Relaxed structures: Fm-3m ZrB12(110) on P63/mcm Ti5Si3(10-10)

1 cell of ZrB12(110) on 1 of Ti5Si3(10-10), with [1-10] along [0001]; the film is strained by +0.7% and −2.3% in the plane and +0.0% along its normal. The learned potential PET-MAD placed the film on the substrate, for up to three pairs of terminations. DFT then relaxed up to 6 Å on each side of the interface, with the rest of the substrate held and the rest of the film rigid, and the same atoms of each slab alone.

The interface (48 B, 12 Si, 20 Ti and 4 Zr atoms), relaxed in r2SCAN+rVV10:
84
Lattice="5.1035 0 0 0 7.44 0 0 0 35.84" pbc="T T F"
Si 1.265 2.916 7.026
Si 3.837 4.53 7.027
Ti 3.82 1.917 7.13
Ti 1.281 5.529 7.129
Ti 1.275 0.944 8.609
Ti 3.829 6.496 8.61
Ti 0 3.72 9.178
Ti 2.552 3.721 9.171
Si 3.826 1.449 9.56
Si 1.276 5.991 9.559
Si 1.278 2.254 10.935
Si 3.828 5.185 10.937
Ti 0 0 11.328
Ti 2.552 0 11.327
Ti 3.828 2.79 11.844
Ti 1.276 4.65 11.844
Ti 3.837 5.584 13.445
Si 3.822 0.808 13.453
Ti 1.278 1.873 13.484
Si 1.286 6.642 13.459
Ti 3.857 2.822 14.993
Ti 1.297 4.64 15.031
Ti 0.002 0.037 15.593
Ti 2.562 0.013 15.607
Si 3.875 5.156 15.932
Si 1.315 2.292 16.03
Si 3.779 1.562 17.319
Si 1.253 5.96 17.322
Ti 0.022 3.743 17.903
Ti 2.568 3.838 17.932
Ti 3.825 6.546 18.06
Ti 1.155 0.962 18.321
B 4.08 4.916 19.533
B 4.254 0.553 19.555
B 2.46 5.592 19.642
B 1.353 2.789 19.661
B 2.579 7.422 19.783
B 0.001 1.806 20.312
B 5.084 3.74 20.328
B 3.833 6.415 20.437
B 1.76 4.233 20.476
B 1.786 1.343 20.562
B 2.631 2.799 21.258
B 4.29 2.759 21.448
Zr 1.109 6.498 21.617
B 0.183 1.498 22.157
B 0.167 4.055 22.153
B 1.901 4.095 22.229
B 3.701 6.485 22.155
B 1.899 1.474 22.264
B 2.768 0.285 23.058
B 4.511 0.317 23.06
B 1.072 2.785 23.065
B 4.501 5.221 23.069
B 2.76 5.262 23.054
Zr 3.559 2.779 24.011
B 0.246 6.493 23.957
B 1.9 6.495 23.952
B 2.763 0.293 24.833
B 4.501 0.307 24.841
B 1.051 2.777 24.794
B 4.501 5.244 24.843
B 2.763 5.26 24.835
B 1.92 1.486 25.634
B 1.919 4.068 25.638
B 0.193 1.497 25.703
B 0.192 4.055 25.705
B 3.666 6.496 25.769
Zr 1.134 6.508 26.352
B 2.71 2.776 26.502
B 4.379 2.776 26.462
B 1.857 1.463 27.392
B 1.854 4.088 27.395
B 0.105 1.674 27.526
B 0.102 3.871 27.531
B 3.76 6.491 27.515
B 1.193 2.775 28.267
B 2.696 0.346 28.363
B 4.353 0.47 28.41
B 4.35 5.071 28.419
B 2.694 5.196 28.375
Zr 3.455 2.77 28.793
B 0.086 6.492 28.764
B 1.76 6.492 28.86

The strained slab of Fm-3m ZrB12(110) alone (48 B and 4 Zr atoms), relaxed in r2SCAN+rVV10:
52
Lattice="5.1035 0 0 0 7.44 0 0 0 22.4" pbc="T T F"
B 2.626 5.645 6.527
B 2.627 7.35 6.527
B 4.145 0.519 6.632
B 4.145 5.035 6.63
B 1.401 2.777 6.736
B 0.072 1.724 7.111
B 0.072 3.831 7.111
B 1.865 1.285 7.297
B 1.865 4.269 7.297
B 3.872 6.497 7.465
B 2.661 2.777 7.976
B 4.323 2.777 8.165
Zr 1.081 6.498 8.363
B 0.153 1.56 9.029
B 0.153 3.995 9.029
B 1.905 1.491 9.074
B 1.905 4.064 9.074
B 3.731 6.497 9.142
B 2.754 0.312 9.926
B 1.104 2.777 9.932
B 2.754 5.242 9.927
B 4.487 0.391 9.965
B 4.487 5.163 9.965
B 0.219 6.497 10.77
B 1.886 6.497 10.785
Zr 3.57 2.774 10.932
B 2.761 0.294 11.711
B 4.498 0.309 11.72
B 1.048 2.778 11.673
B 4.498 5.245 11.721
B 2.76 5.261 11.713
B 1.918 1.487 12.513
B 1.917 4.069 12.516
B 0.191 1.498 12.582
B 0.189 4.056 12.584
B 3.664 6.497 12.648
Zr 1.132 6.509 13.23
B 4.376 2.777 13.341
B 2.707 2.777 13.38
B 1.855 1.464 14.27
B 1.851 4.089 14.273
B 0.103 1.675 14.404
B 0.1 3.872 14.409
B 3.757 6.492 14.393
B 1.19 2.776 15.145
B 2.693 0.347 15.242
B 4.35 0.471 15.289
B 4.348 5.072 15.297
B 2.692 5.197 15.254
B 0.084 6.493 15.642
Zr 3.453 2.771 15.671
B 1.757 6.493 15.738

The interface (48 B, 12 Si, 20 Ti and 4 Zr atoms), relaxed in r2SCAN+rVV10:
84
Lattice="5.1035 0 0 0 7.44 0 0 0 35.84" pbc="T T F"
Si 1.265 2.916 7.046
Si 3.837 4.53 7.047
Ti 3.82 1.917 7.149
Ti 1.281 5.529 7.149
Ti 1.275 0.944 8.629
Ti 3.829 6.496 8.629
Ti 0 3.72 9.197
Ti 2.552 3.721 9.19
Si 3.826 1.449 9.579
Si 1.276 5.991 9.578
Si 1.278 2.254 10.955
Si 3.828 5.185 10.956
Ti 0 0 11.347
Ti 2.552 0 11.346
Ti 3.828 2.79 11.863
Ti 1.276 4.65 11.863
Si 3.828 0.799 13.477
Ti 1.276 1.846 13.471
Ti 3.828 5.565 13.52
Si 1.277 6.617 13.47
Ti 3.829 2.816 15.049
Ti 1.274 4.598 15.018
Ti 0.004 7.405 15.598
Ti 2.551 7.406 15.599
Si 1.278 2.259 15.983
Si 3.824 5.178 16.136
Si 3.832 1.478 17.262
Si 1.283 5.856 17.252
Ti 0.018 3.591 17.854
Ti 2.534 3.583 17.869
Ti 1.282 0.809 18.117
Ti 3.832 6.818 18.663
B 3.003 1.637 19.317
B 4.666 1.641 19.314
Zr 1.276 5.365 19.831
B 0.428 0.306 20.187
B 2.133 0.305 20.19
B 0.434 2.888 20.164
B 2.136 2.881 20.177
B 3.832 5.196 20.164
B 1.274 1.604 21.102
B 2.96 4.028 21.135
B 4.707 4.029 21.124
B 4.7 6.548 21.085
B 2.961 6.55 21.097
Zr 3.831 1.649 22.032
B 0.436 5.306 22.049
B 2.109 5.306 22.05
B 1.266 1.608 22.8
B 2.95 4.063 22.926
B 4.686 4.058 22.907
B 2.947 6.573 22.91
B 4.686 6.581 22.889
B 0.39 0.347 23.688
B 2.145 0.353 23.698
B 2.144 2.849 23.708
B 0.391 2.857 23.702
B 3.834 5.323 23.808
B 3.012 1.6 24.599
B 4.663 1.6 24.599
Zr 1.286 5.32 24.597
B 0.413 0.3 25.461
B 2.153 0.341 25.48
B 0.41 2.9 25.463
B 2.151 2.861 25.477
B 3.829 5.319 25.494
B 1.2 1.601 26.28
B 3.004 4.023 26.343
B 3.004 6.615 26.345
B 4.737 4.062 26.399
B 4.74 6.577 26.394
Zr 3.808 1.602 27.006
B 0.587 5.319 27.2
B 2.266 5.319 27.416
B 1.044 1.607 27.979
B 3.065 3.836 28.117
B 3.057 6.802 28.126
B 4.828 6.304 28.347
B 4.83 4.345 28.36
B 0.788 0.072 28.742
B 0.804 3.148 28.75
B 3.467 5.32 28.767
B 2.291 0.759 28.857
B 2.298 2.448 28.86

The strained slab of Fm-3m ZrB12(110) alone (48 B and 4 Zr atoms), relaxed in r2SCAN+rVV10:
52
Lattice="5.1035 0 0 0 7.44 0 0 0 22.4" pbc="T T F"
B 3.226 1.35 6.535
B 4.816 1.684 6.625
Zr 1.427 5.266 6.623
B 2.136 0.271 7.023
B 0.643 2.965 6.98
B 0.482 0.158 7.079
B 2.286 2.725 7.209
B 3.679 5.257 7.178
B 1.117 1.556 7.945
B 4.812 4.166 7.919
B 4.748 6.395 7.975
B 3.015 6.594 8.033
B 3.097 3.913 8.118
B 2.208 5.265 8.904
B 0.539 5.271 8.963
Zr 3.789 1.556 9.128
B 1.233 1.548 9.685
B 4.704 4.002 9.744
B 2.99 6.55 9.812
B 4.74 6.517 9.799
B 2.965 4.01 9.866
B 0.408 0.284 10.623
B 2.157 0.313 10.612
B 0.386 2.813 10.605
B 2.137 2.788 10.623
B 3.847 5.271 10.716
B 3.02 1.551 11.523
B 4.671 1.551 11.523
Zr 1.294 5.271 11.52
B 0.42 0.251 12.384
B 2.161 0.292 12.403
B 2.159 2.812 12.4
B 0.418 2.851 12.386
B 3.837 5.269 12.418
B 1.208 1.552 13.203
B 3.012 3.974 13.267
B 4.745 4.013 13.322
B 4.748 6.528 13.318
B 3.012 6.566 13.268
Zr 3.816 1.553 13.93
B 0.595 5.27 14.123
B 2.274 5.27 14.34
B 1.052 1.557 14.902
B 3.073 3.787 15.04
B 3.064 6.752 15.05
B 4.837 4.296 15.283
B 4.835 6.255 15.27
B 0.796 0.022 15.665
B 0.812 3.098 15.673
B 3.475 5.271 15.69
B 2.299 0.71 15.78
B 2.305 2.399 15.783

The interface (48 B, 12 Si, 20 Ti and 4 Zr atoms), relaxed in r2SCAN+rVV10:
84
Lattice="5.1035 0 0 0 7.44 0 0 0 35.84" pbc="T T F"
Si 1.276 2.251 6.673
Si 3.826 5.204 6.672
Ti 0 0.006 7.041
Ti 2.55 0.009 7.043
Ti 3.833 2.777 7.53
Ti 1.278 4.681 7.514
Si 3.83 0.818 9.175
Ti 1.277 1.898 9.21
Ti 3.825 5.544 9.21
Si 1.274 6.625 9.173
Ti 3.826 2.793 10.79
Ti 1.274 4.647 10.787
Ti 0.001 0 11.318
Ti 2.552 0.001 11.316
Si 1.276 2.261 11.698
Si 3.828 5.179 11.698
Si 3.828 1.459 13.088
Si 1.276 5.981 13.088
Ti 0 3.719 13.472
Ti 2.551 3.718 13.478
Ti 1.285 0.933 13.993
Ti 3.828 6.507 14.006
Ti 3.827 1.833 15.605
Si 1.272 2.915 15.612
Si 3.848 4.505 15.614
Ti 1.262 5.577 15.601
Ti 1.279 0.973 17.248
Ti 3.751 6.397 17.323
Ti 5.096 3.607 17.84
Ti 2.538 3.772 17.761
Si 3.889 1.288 18.044
Si 1.134 6.077 18.039
B 1.684 2.339 19.168
B 3.837 5.144 19.227
B 4.851 7.161 19.228
B 3.412 2.496 19.472
B 2.126 5.15 19.457
B 1.09 3.764 19.927
B 4.465 3.8 20.049
Zr 2.515 0.019 20.225
B 5.079 0.023 20.941
B 1.897 2.428 20.901
B 3.483 5.026 20.983
B 3.647 2.653 21.141
B 1.713 4.996 21.087
B 1.018 1.257 21.787
B 4.399 1.387 21.946
B 2.58 3.763 21.936
B 0.894 6.231 21.88
B 4.257 6.211 21.892
B 3.443 0.065 22.749
B 1.789 0.043 22.78
Zr 0.059 3.804 22.897
B 0.88 1.347 23.563
B 2.601 3.767 23.619
B 0.91 6.231 23.646
B 4.255 1.298 23.687
B 4.264 6.227 23.653
B 0.037 0.049 24.508
B 1.715 2.507 24.474
B 3.448 2.484 24.518
B 1.714 5.028 24.473
B 3.447 5.054 24.518
B 0.866 3.769 25.331
B 4.3 3.769 25.332
Zr 2.611 0.054 25.444
B 0.052 0.05 26.16
B 1.727 2.513 26.249
B 1.727 5.028 26.248
B 3.466 2.517 26.338
B 3.465 5.025 26.336
B 0.945 1.268 27.07
B 0.946 6.272 27.07
B 4.343 1.287 27.189
B 4.344 6.254 27.187
B 2.533 3.771 27.259
Zr 5.098 3.774 27.583
B 3.594 0.05 28.191
B 1.806 0.052 28.218
B 0.283 1.043 28.717
B 0.286 6.489 28.715
B 1.984 3.768 28.968
B 1.205 2.332 29.203
B 1.202 5.2 29.208

The strained slab of Fm-3m ZrB12(110) alone (48 B and 4 Zr atoms), relaxed in r2SCAN+rVV10:
52
Lattice="5.1035 0 0 0 7.44 0 0 0 24" pbc="T T F"
B 2.673 3.443 6.805
B 1.662 2.115 7.369
B 3.668 2.118 7.361
B 0.116 1.109 7.531
B 2.668 4.935 7.471
B 1.089 3.74 7.759
B 4.251 3.738 7.761
Zr 2.679 7.433 8.458
B 0.125 0.044 8.97
B 1.795 4.892 9.004
B 3.548 4.908 9.004
B 3.589 2.535 9.113
B 1.767 2.553 9.119
B 0.995 6.16 9.83
B 4.333 6.174 9.833
B 0.994 1.301 9.943
B 4.34 1.291 9.947
B 2.698 3.72 9.99
B 1.831 7.427 10.816
B 3.497 7.428 10.806
Zr 0.118 3.702 10.908
B 0.981 6.132 11.635
B 4.347 1.244 11.711
B 0.987 1.266 11.694
B 2.698 3.707 11.662
B 4.349 6.155 11.657
B 1.812 2.445 12.506
B 1.81 4.966 12.505
B 0.133 7.427 12.54
B 3.544 2.421 12.551
B 3.543 4.992 12.551
B 0.962 3.707 13.364
B 4.396 3.707 13.364
Zr 2.707 7.431 13.476
B 0.148 7.427 14.192
B 1.823 2.451 14.281
B 1.823 4.966 14.281
B 3.562 2.455 14.371
B 3.561 4.963 14.369
B 1.042 1.206 15.103
B 1.042 6.21 15.103
B 4.439 1.225 15.222
B 4.44 6.191 15.22
B 2.629 3.709 15.291
Zr 0.091 3.712 15.615
B 3.69 7.428 16.224
B 1.903 7.43 16.251
B 0.379 0.98 16.749
B 0.382 6.427 16.748
B 2.08 3.706 17
B 1.301 2.269 17.235
B 1.298 5.137 17.241
